Relaxed structures from a DFT study of one Au atom on free-standing graphene with a six-atom hole (one ring) whose 6 rim atoms each carry one H

They can include metastable forms and reference structures, such as a clean host or a free molecule. Learned potentials proposed many of the starting structures, and made any amorphous part.

A slab (AuC66H6, net moment 1 μB), relaxed in r2SCAN+rVV10:
73
Lattice="14.7285 0 0 -7.3642 12.7552 0 0 0 14" pbc="T T F"
H 13.143 0.915 5.748
C 0.024 7.079 5.944
C 2.481 7.071 5.945
C 1.249 7.782 5.938
C 1.245 9.194 5.943
C 3.71 0.708 6.015
C 6.167 0.692 6.013
C 8.611 0.688 6.037
H 1.595 0.896 5.999
C 2.528 1.432 6.009
C 4.94 1.406 6.016
C 7.39 1.398 6.032
C 2.494 2.817 6.007
C 4.938 2.82 6.014
C 7.392 2.82 6.044
C -1.196 3.547 6.03
C 1.241 3.539 6.002
C 3.715 3.531 6.002
C 6.17 3.529 6.025
C 6.167 4.942 6.017
C 8.617 4.943 6.045
C -1.202 4.96 5.984
C 1.251 4.955 5.963
C 3.71 4.95 5.984
C 11.073 4.953 6.038
C 7.393 5.647 6.025
C -2.433 5.663 5.998
C 0.025 5.66 5.957
C 2.483 5.658 5.958
C 4.935 5.654 5.993
C 9.848 5.656 6.033
C -2.432 7.075 5.977
C 4.932 7.066 5.983
C 7.39 7.068 6.014
C 9.848 7.068 6.013
C -3.656 7.777 5.991
C -1.201 7.784 5.954
C 3.705 7.775 5.958
C 6.163 7.772 6.001
C 8.616 7.773 6.016
C -3.653 9.196 5.989
C -1.2 9.196 5.957
C 3.699 9.193 5.961
C 6.171 9.186 6.004
C 8.606 9.187 6.014
C 7.388 9.849 6.006
C -4.873 9.91 6.012
C -2.43 9.906 5.977
C 0.022 9.903 5.953
C 2.475 9.903 5.955
C 4.919 9.91 5.999
H 7.385 10.925 5.995
C -4.837 11.296 6.033
C -2.427 11.32 5.989
C 0.02 11.324 5.976
C 2.467 11.316 5.982
C -3.655 12.019 6.013
C -1.199 12.032 5.991
C 1.243 12.03 5.996
C 3.694 12.016 6.028
C 11.054 0.689 6.1
C 9.843 1.396 6.085
C 9.846 2.818 6.092
C 12.294 2.837 6.101
C 0.026 2.88 6.053
C 8.62 3.526 6.063
C 11.076 3.532 6.086
C 4.883 11.292 6.051
H -5.768 11.833 6.074
H 5.809 11.832 6.148
C 12.295 1.405 6.212
H 0.021 1.808 6.151
Au 12.864 1.074 8.252

A slab (AuC66H6, net moment 1 μB), relaxed in r2SCAN+rVV10:
73
Lattice="14.7285 0 0 -7.3642 12.7552 0 0 0 14" pbc="T T F"
H 1.582 0.913 5.749
C -1.254 4.954 5.941
C -2.486 5.658 5.939
C -0.028 5.66 5.936
C -2.484 7.07 5.928
C -0.027 7.078 5.923
C -3.708 7.775 5.945
C -1.252 7.782 5.919
C 1.198 7.784 5.932
C -1.248 9.194 5.926
C 1.197 9.196 5.935
C -2.478 9.903 5.944
C -0.025 9.902 5.933
C 6.115 0.688 6.022
C 8.559 0.692 5.99
C 11.016 0.708 5.983
H 13.131 0.896 5.955
C 7.336 1.398 6.014
C 9.785 1.406 5.99
C 12.198 1.432 5.974
C 7.334 2.82 6.027
C 9.788 2.82 5.992
C 12.232 2.817 5.979
C -0.028 2.879 6.035
C -1.244 3.539 5.979
C 1.193 3.547 6.013
C 6.105 3.526 6.048
C 8.556 3.528 6.006
C 11.011 3.531 5.979
C 6.108 4.943 6.029
C 8.559 4.942 6.001
C 11.016 4.95 5.965
C 1.2 4.96 5.964
C 3.653 4.953 6.02
C 7.333 5.646 6.01
C 2.43 5.662 5.978
C 4.878 5.655 6.015
C 9.791 5.654 5.978
C 2.43 7.075 5.956
C 4.878 7.067 5.994
C 7.335 7.068 6
C 9.794 7.066 5.971
C 3.653 7.777 5.97
C 6.11 7.772 5.999
C 8.563 7.772 5.99
C -3.701 9.193 5.952
C 3.65 9.196 5.965
C 6.12 9.187 5.995
C 8.555 9.186 5.997
C 7.338 9.848 5.994
C -4.922 9.91 5.996
C 2.427 9.905 5.952
C 4.87 9.91 5.987
H 7.341 10.925 5.983
C -2.47 11.315 5.972
C -0.023 11.323 5.956
C 2.424 11.319 5.962
C 4.834 11.295 6
H 5.765 11.833 6.037
C -3.697 12.016 6.025
C -1.246 12.03 5.982
C 1.196 12.031 5.967
C 3.652 12.019 5.981
C 3.672 0.689 6.094
C 4.883 1.396 6.074
H -0.024 1.808 6.135
C 2.432 2.837 6.089
C 4.88 2.818 6.079
C 3.65 3.532 6.072
C -4.886 11.292 6.052
C 2.432 1.405 6.209
H -5.811 11.831 6.157
Au 1.874 1.091 8.251

A slab (AuC66H6, net moment 1 μB), relaxed in r2SCAN+rVV10:
73
Lattice="14.7285 0 0 -7.3642 12.7552 0 0 0 14" pbc="T T F"
H 1.595 0.922 5.835
C 3.709 0.735 5.901
C 4.938 1.434 5.933
C 2.527 1.46 5.866
H 0.018 1.827 5.851
C 2.491 2.846 5.888
C 4.934 2.849 5.94
C 0.022 2.904 5.898
C 1.24 3.568 5.905
C 3.711 3.561 5.928
C -4.84 11.323 5.945
H -5.775 11.859 5.916
C -3.656 12.047 5.933
C 6.165 0.722 5.982
C 7.383 1.43 6.02
C 7.385 2.85 5.998
C 12.283 2.833 6.036
C -1.196 3.562 5.96
C 6.162 3.558 5.974
C 8.609 3.556 6.013
C 11.061 3.556 6.039
C -1.204 4.979 5.985
C 1.251 4.983 5.962
C 3.708 4.979 5.979
C 6.16 4.972 6.004
C 8.61 4.971 6.011
C 11.066 4.974 6.016
C -2.435 5.685 6.012
C 0.023 5.686 5.991
C 2.481 5.69 6
C 4.93 5.68 6.026
C 7.384 5.679 6.023
C 9.841 5.682 6.019
C -2.433 7.099 6.024
C 0.027 7.107 6.044
C 9.84 7.096 6.03
C -3.659 7.805 6.025
C -1.201 7.81 6.044
C -3.655 9.223 6.009
C -4.878 9.939 5.999
C -2.43 9.934 6.009
C -2.425 11.348 5.98
C -1.197 12.06 6.006
C 8.608 0.723 6.1
H 13.173 0.896 6.132
C 9.83 1.43 6.129
C 9.839 2.843 6.052
C 2.481 7.101 6.08
C 4.929 7.094 6.113
C 7.381 7.099 6.072
C 1.25 7.811 6.106
C 3.707 7.804 6.15
C 8.61 7.801 6.065
C -1.197 9.225 6.051
C 8.596 9.22 6.073
C 0.025 9.934 6.108
C 0.026 11.354 6.08
C 1.247 12.065 6.141
C 12.249 1.454 6.152
C 6.153 7.799 6.151
C 1.256 9.229 6.185
C 7.384 9.88 6.187
H 7.362 10.959 6.17
C 11.061 0.72 6.277
C 3.712 9.217 6.332
C 6.153 9.218 6.302
C 2.472 9.932 6.332
C 2.473 11.363 6.325
C 4.928 9.897 6.526
C 3.67 12.077 6.513
C 4.761 11.257 7.146
Au 6.401 12.216 7.877
H 4.38 11.043 8.165

A slab (AuC66H6, net moment 1 μB), relaxed in r2SCAN+rVV10:
73
Lattice="14.7285 0 0 -7.3642 12.7552 0 0 0 14" pbc="T T F"
H 5.76 11.859 5.748
C 7.367 2.872 5.947
C 9.82 2.871 5.947
C 8.59 3.58 5.934
C 6.144 4.99 5.947
C 8.594 4.992 5.928
C 7.369 5.695 5.935
C 9.826 5.704 5.937
C 7.37 7.114 5.948
C 6.146 0.743 5.991
C 8.589 0.744 5.99
C 3.69 0.755 6.019
C 11.039 0.757 6.022
C 2.509 1.479 6.041
C 4.918 1.455 5.992
C 7.365 1.451 5.971
C 9.812 1.458 5.975
C 12.228 1.482 6.048
H 0.002 1.849 6.001
C 0.004 2.926 6.011
C 2.473 2.864 6.019
C 4.915 2.868 5.978
C 12.265 2.864 5.997
C -1.212 3.588 6.006
C 1.222 3.587 6.02
C 3.693 3.578 5.992
C 6.145 3.578 5.953
C 11.044 3.58 5.955
C -1.22 5.002 6.002
C 1.233 5.002 6.019
C 3.69 4.997 5.991
C 11.05 4.999 5.952
C -2.452 5.708 5.981
C 0.007 5.706 6.016
C 2.464 5.707 6.014
C 4.912 5.699 5.972
C -2.449 7.12 5.992
C 0.01 7.128 6.025
C 2.464 7.119 6.031
C 4.912 7.111 5.991
C 9.828 7.116 5.952
C -3.674 7.824 5.981
C -1.217 7.832 6.017
C 1.234 7.831 6.044
C 3.69 7.821 6.033
C 6.142 7.814 5.976
C 8.596 7.82 5.956
C -3.669 9.243 6.002
C -1.213 9.246 6.025
C 6.149 9.227 6.025
C 8.586 9.235 5.999
C -4.89 9.957 6.007
C -2.446 9.954 6.015
C 0.008 9.954 6.043
C -4.856 11.342 6.012
C -2.443 11.368 6.019
C 0.006 11.376 6.03
H -5.789 11.878 6.001
C -3.674 12.066 6.019
C -1.217 12.082 6.013
C 1.227 12.086 6.032
H 1.577 0.941 6.084
H 13.154 0.942 6.146
C 1.237 9.248 6.061
C 3.692 9.242 6.081
C 4.911 9.937 6.096
C 7.37 9.894 6.052
C 2.462 9.956 6.088
C 2.459 11.378 6.08
C 3.67 12.085 6.095
H 7.365 10.966 6.156
C 4.911 11.369 6.211
Au 5.471 11.696 8.252

A slab (AuC66H6, net moment 1 μB), relaxed in r2SCAN+rVV10:
73
Lattice="14.7285 0 0 -7.3642 12.7552 0 0 0 14" pbc="T T F"
H -0.025 1.836 5.748
C 7.34 2.817 5.947
C 3.662 0.703 6.003
C 6.118 0.687 5.965
C 8.562 0.687 5.968
C 11.019 0.703 6.012
C 2.483 1.426 6.044
C 4.893 1.401 5.967
C 7.34 1.395 5.954
C 9.788 1.401 5.973
C 2.45 2.817 6.02
C 4.891 2.816 5.959
C 9.79 2.816 5.964
C 12.23 2.817 6.027
C 3.671 3.53 5.981
C 6.119 3.527 5.952
C 8.561 3.527 5.954
C 11.009 3.529 5.986
C 3.664 4.946 5.998
C 6.117 4.94 5.966
C 8.563 4.94 5.968
C 11.016 4.946 6.001
C 7.34 5.645 5.975
C -2.487 5.65 6.036
C 2.439 5.65 6.034
C 4.888 5.652 5.987
C 9.793 5.652 5.989
C -2.482 7.062 6.035
C 2.434 7.062 6.034
C 4.884 7.062 6.008
C 7.34 7.065 6.001
C 9.796 7.062 6.008
C -3.705 7.769 6.024
C -1.25 7.772 6.044
C 1.202 7.772 6.044
C 3.656 7.769 6.025
C 6.114 7.769 6.015
C 8.566 7.769 6.014
C -3.7 9.188 6.029
C -1.247 9.184 6.029
C 1.199 9.184 6.03
C 3.651 9.188 6.033
C 6.123 9.183 6.04
C 8.558 9.182 6.038
C -4.92 9.904 6.036
C -2.477 9.897 6.022
C -0.024 9.894 6.021
C 2.428 9.897 6.026
C 4.871 9.904 6.041
C -4.884 11.29 6.03
C -2.473 11.312 6.009
C -0.024 11.316 6
C 2.425 11.312 6.014
C 4.835 11.289 6.039
H -5.814 11.83 6.03
H 5.766 11.83 6.043
C -3.701 12.012 6.016
C -1.246 12.025 5.99
C 1.198 12.025 5.993
C 3.653 12.012 6.025
H 1.551 0.894 6.134
H 13.129 0.894 6.144
C 12.198 1.426 6.054
C -1.264 3.535 6.092
C 1.216 3.535 6.089
C -1.257 4.937 6.077
C 1.209 4.938 6.075
C -0.024 5.646 6.083
C -0.024 7.061 6.058
C 7.34 9.844 6.057
H 7.34 10.92 6.088
C -0.024 2.819 6.205
Au -0.02 2.179 8.252

A slab (AuC66H6, net moment 1 μB), relaxed in r2SCAN+rVV10:
73
Lattice="14.7285 0 0 -7.3642 12.7552 0 0 0 14" pbc="T T F"
Au 5.499 11.659 5.747
H 13.154 0.923 7.811
C 4.913 11.351 7.785
C 11.04 0.74 7.944
H 1.579 0.923 7.9
C 2.51 1.461 7.942
C 12.229 1.464 7.91
H 0.003 1.832 7.924
C 0.005 2.908 7.932
C -1.212 3.571 7.946
C 1.223 3.569 7.94
C 1.235 7.814 7.94
C 1.238 9.231 7.926
C 3.694 9.224 7.913
C 0.009 9.937 7.945
C 2.464 9.938 7.9
C 4.912 9.92 7.907
H 7.367 10.95 7.895
C 2.461 11.36 7.902
C 1.228 12.069 7.947
C 3.671 12.068 7.885
C 3.691 0.738 7.975
C 6.147 0.725 7.995
C 8.59 0.727 7.984
C 4.92 1.437 7.994
C 7.366 1.433 8.005
C 9.813 1.441 7.991
C 2.474 2.846 7.952
C 12.265 2.847 7.956
C 4.916 2.851 8.002
C 7.369 2.854 8.027
C 9.821 2.854 8.017
C 3.694 3.561 7.983
C 6.146 3.561 8.025
C 8.591 3.563 8.036
C 11.045 3.563 8.005
C -1.219 4.985 7.963
C 1.234 4.984 7.95
C 3.691 4.979 7.986
C 6.145 4.973 8.033
C 8.595 4.974 8.048
C 11.051 4.981 8.017
C -2.45 5.69 7.991
C 0.008 5.689 7.954
C 2.465 5.689 7.963
C 4.914 5.681 8.01
C 7.37 5.678 8.049
C 9.827 5.686 8.041
C -2.447 7.103 7.992
C 0.011 7.11 7.954
C 2.466 7.101 7.952
C 4.914 7.094 7.999
C 7.371 7.097 8.048
C 9.829 7.098 8.04
C -3.672 7.807 8.014
C -1.215 7.814 7.969
C 3.691 7.803 7.957
C 6.143 7.796 8.024
C 8.597 7.802 8.047
C -3.668 9.226 8.004
C -1.212 9.228 7.966
C 6.15 9.21 7.989
C 8.587 9.218 8.022
C -4.889 9.94 8.013
C -2.445 9.937 7.985
C 7.371 9.877 7.979
C -4.854 11.325 8.01
C -2.442 11.35 7.981
C 0.008 11.359 7.956
H -5.787 11.861 8.031
C -3.672 12.049 7.987
C -1.216 12.064 7.977
H 5.758 11.846 8.253

A slab (C66H6), relaxed in r2SCAN+rVV10:
72
Lattice="14.7285 0 0 -7.3642 12.7552 0 0 0 14" pbc="T T F"
C 3.688 0.724 7.012
C 6.144 0.709 7.005
C 8.587 0.709 6.994
C 11.043 0.724 6.981
H 1.574 0.91 7.013
H 13.156 0.91 6.971
C 2.506 1.448 7.008
C 4.916 1.423 7.006
C 7.365 1.417 6.998
C 9.814 1.423 6.987
C 12.224 1.448 6.975
H 0.001 1.819 6.97
C 2.47 2.833 6.999
C 4.912 2.837 7.002
C 7.365 2.84 6.997
C 9.818 2.837 6.988
C 12.26 2.833 6.979
C 0.001 2.895 6.98
C 3.69 3.548 6.999
C 6.143 3.548 6.999
C 8.587 3.548 6.993
C 11.04 3.548 6.985
C -1.217 3.556 6.982
C 1.218 3.556 6.991
C -1.226 4.969 6.991
C 1.228 4.97 6.995
C 3.685 4.967 6.998
C 6.141 4.96 6.999
C 8.589 4.96 6.997
C 11.045 4.967 6.992
C -2.458 5.675 6.995
C 0.001 5.673 6.995
C 2.459 5.675 6.998
C 4.908 5.672 6.999
C 7.365 5.665 7
C 9.822 5.672 6.998
C -2.456 7.087 7.003
C 0.001 7.094 7
C 2.457 7.087 7
C 4.907 7.083 7
C 7.365 7.085 7.004
C 9.823 7.083 7.005
C -3.679 7.791 7.008
C -1.223 7.798 7.004
C 1.225 7.798 7.001
C 3.681 7.791 7.001
C 6.138 7.789 7.003
C 8.592 7.789 7.009
C -3.674 9.211 7.015
C -1.221 9.211 7.008
C 1.223 9.211 7.001
C 3.676 9.21 6.999
C 6.147 9.203 7.006
C 8.583 9.203 7.018
C -4.895 9.925 7.021
C -2.452 9.921 7.013
C 0.001 9.919 7.004
C 2.453 9.921 6.998
C 4.896 9.925 6.998
C 7.365 9.864 7.019
H 7.365 10.94 7.03
C -4.858 11.31 7.025
C -2.448 11.335 7.014
C 0.001 11.342 7.003
C 2.45 11.335 6.994
C 4.86 11.31 6.986
H -5.79 11.848 7.029
H 5.791 11.848 6.977
C -3.677 12.035 7.019
C -1.221 12.049 7.008
C 1.222 12.049 6.997
C 3.678 12.034 6.986
